Relaxed surfaces of Nb2S3 (P21/m)

Miller indices refer to the conventional cell with roughly a = 6.2 Å, b = 3.3 Å, c = 8.9 Å, beta = 103.0°. A slab's termination, or an adsorbate's site, needn't be the most stable one. Unless it was free, the lattice is the bulk crystal's, which may come from another functional.

A (10-1) slab (8 Nb and 12 S atoms), relaxed in RPBE:
20
Lattice="3.3756 0 0 0 9.737 0 0 0 24.0037" pbc="T T F"
S 0.844 0.627 7.47
S 2.532 7.207 7.473
S 2.532 3.65 7.893
Nb 0.844 5.421 8.214
Nb 0.844 8.49 9.017
Nb 2.532 1.323 9.141
Nb 2.532 4.402 10.293
S 0.844 6.204 10.497
S 2.532 9.177 10.647
S 0.844 2.496 10.845
S 2.532 4.462 13.159
S 0.844 7.518 13.357
S 2.532 0.754 13.507
Nb 0.844 2.556 13.711
Nb 0.844 5.635 14.863
Nb 2.532 8.205 14.987
Nb 2.532 1.537 15.79
S 0.844 3.308 16.111
S 2.532 6.331 16.534
S 0.844 9.488 16.531

A (10-1) slab with H added as an adsorbate (1 H, 16 Nb and 24 S atoms), relaxed in RPBE with the first 20 atoms held:
41
Lattice="6.7513 0 0 0 9.737 0 0 0 24.0037" pbc="T T F"
S 0.844 0.627 6.22
S 4.22 0.627 6.22
S 2.532 7.207 6.223
S 5.907 7.207 6.223
S 2.532 3.65 6.643
S 5.907 3.65 6.643
Nb 0.844 5.421 6.964
Nb 4.22 5.421 6.964
Nb 0.844 8.49 7.767
Nb 4.22 8.49 7.767
Nb 2.532 1.323 7.891
Nb 5.907 1.323 7.891
Nb 2.532 4.402 9.043
Nb 5.907 4.402 9.043
S 0.844 6.204 9.247
S 4.22 6.204 9.247
S 2.532 9.177 9.397
S 5.907 9.177 9.397
S 0.844 2.496 9.595
S 4.22 2.496 9.595
S 2.531 4.458 11.94
S 5.907 4.469 11.885
S 0.837 7.512 12.088
S 4.223 7.511 12.089
S 5.906 0.744 12.249
S 2.531 0.752 12.257
Nb 0.842 2.557 12.465
Nb 4.22 2.557 12.464
Nb 0.659 5.639 13.634
Nb 4.405 5.637 13.634
Nb 2.529 8.204 13.733
Nb 5.907 8.196 13.753
Nb 2.532 1.541 14.541
Nb 5.907 1.519 14.534
S 0.822 3.299 14.875
S 4.241 3.3 14.875
S 2.532 6.273 15.188
S 0.857 9.48 15.283
S 4.205 9.48 15.284
S 5.907 6.395 15.424
H 2.53 6.284 16.566

A (10-1) slab with H added as an adsorbate (1 H, 16 Nb and 24 S atoms), relaxed in RPBE with the first 20 atoms held:
41
Lattice="6.7513 0 0 0 9.737 0 0 0 24.0037" pbc="T T F"
S 0.844 0.627 6.22
S 4.22 0.627 6.22
S 2.532 7.207 6.223
S 5.907 7.207 6.223
S 2.532 3.65 6.643
S 5.907 3.65 6.643
Nb 0.844 5.421 6.964
Nb 4.22 5.421 6.964
Nb 0.844 8.49 7.767
Nb 4.22 8.49 7.767
Nb 2.532 1.323 7.891
Nb 5.907 1.323 7.891
Nb 2.532 4.402 9.043
Nb 5.907 4.402 9.043
S 0.844 6.204 9.247
S 4.22 6.204 9.247
S 2.532 9.177 9.397
S 5.907 9.177 9.397
S 0.844 2.496 9.595
S 4.22 2.496 9.595
S 2.532 4.469 11.875
S 5.907 4.469 11.926
S 0.842 7.537 12.113
S 4.222 7.537 12.113
S 2.532 0.732 12.277
S 5.907 0.773 12.263
Nb 0.86 2.561 12.463
Nb 4.204 2.561 12.463
Nb 1.01 5.65 13.616
Nb 4.053 5.65 13.616
Nb 2.532 8.195 13.785
Nb 5.907 8.269 13.757
Nb 2.532 1.564 14.542
Nb 5.907 1.573 14.542
S 0.855 3.332 14.86
S 4.209 3.332 14.86
S 5.907 6.314 15.188
S 0.836 9.522 15.289
S 4.227 9.522 15.289
S 2.532 6.2 15.452
H 2.532 7.666 15.677

A (10-1) slab with H added as an adsorbate (1 H, 16 Nb and 24 S atoms), relaxed in RPBE with the first 20 atoms held:
41
Lattice="6.7513 0 0 0 9.737 0 0 0 24.0037" pbc="T T F"
S 0.844 0.627 6.22
S 4.22 0.627 6.22
S 2.532 7.207 6.223
S 5.907 7.207 6.223
S 2.532 3.65 6.643
S 5.907 3.65 6.643
Nb 0.844 5.421 6.964
Nb 4.22 5.421 6.964
Nb 0.844 8.49 7.767
Nb 4.22 8.49 7.767
Nb 2.532 1.323 7.891
Nb 5.907 1.323 7.891
Nb 2.532 4.402 9.043
Nb 5.907 4.402 9.043
S 0.844 6.204 9.247
S 4.22 6.204 9.247
S 2.532 9.177 9.397
S 5.907 9.177 9.397
S 0.844 2.496 9.595
S 4.22 2.496 9.595
S 2.532 4.438 11.901
S 5.907 4.449 11.891
S 0.855 7.497 12.124
S 4.209 7.497 12.124
S 2.532 0.746 12.272
S 5.907 0.729 12.276
Nb 0.838 2.542 12.45
Nb 4.225 2.542 12.45
Nb 0.795 5.593 13.611
Nb 4.269 5.593 13.611
Nb 5.907 8.17 13.745
Nb 2.532 8.226 13.769
Nb 5.907 1.493 14.558
Nb 2.532 1.514 14.676
S 0.829 3.292 14.835
S 4.234 3.292 14.835
S 2.532 6.302 15.248
S 5.907 6.322 15.305
S 0.817 9.429 15.308
S 4.246 9.429 15.308
H 2.532 1.66 16.476

A (10-1) slab (16 Nb and 24 S atoms), relaxed in RPBE with the first 20 atoms held:
40
Lattice="6.7513 0 0 0 9.737 0 0 0 24.0037" pbc="T T F"
S 0.844 0.627 6.22
S 4.22 0.627 6.22
S 2.532 7.207 6.223
S 5.907 7.207 6.223
S 2.532 3.65 6.643
S 5.907 3.65 6.643
Nb 0.844 5.421 6.964
Nb 4.22 5.421 6.964
Nb 0.844 8.49 7.767
Nb 4.22 8.49 7.767
Nb 2.532 1.323 7.891
Nb 5.907 1.323 7.891
Nb 2.532 4.402 9.043
Nb 5.907 4.402 9.043
S 0.844 6.204 9.247
S 4.22 6.204 9.247
S 2.532 9.177 9.397
S 5.907 9.177 9.397
S 0.844 2.496 9.595
S 4.22 2.496 9.595
S 2.532 4.456 11.914
S 5.907 4.466 11.884
S 0.84 7.521 12.118
S 4.224 7.521 12.119
S 2.532 0.77 12.263
S 5.907 0.751 12.258
Nb 0.835 2.563 12.463
Nb 4.229 2.563 12.463
Nb 0.697 5.631 13.617
Nb 4.367 5.631 13.617
Nb 2.531 8.237 13.743
Nb 5.908 8.201 13.767
Nb 5.908 1.54 14.54
Nb 2.532 1.55 14.548
S 0.832 3.315 14.863
S 4.232 3.315 14.863
S 2.532 6.31 15.19
S 0.85 9.496 15.29
S 4.214 9.496 15.289
S 5.908 6.384 15.374
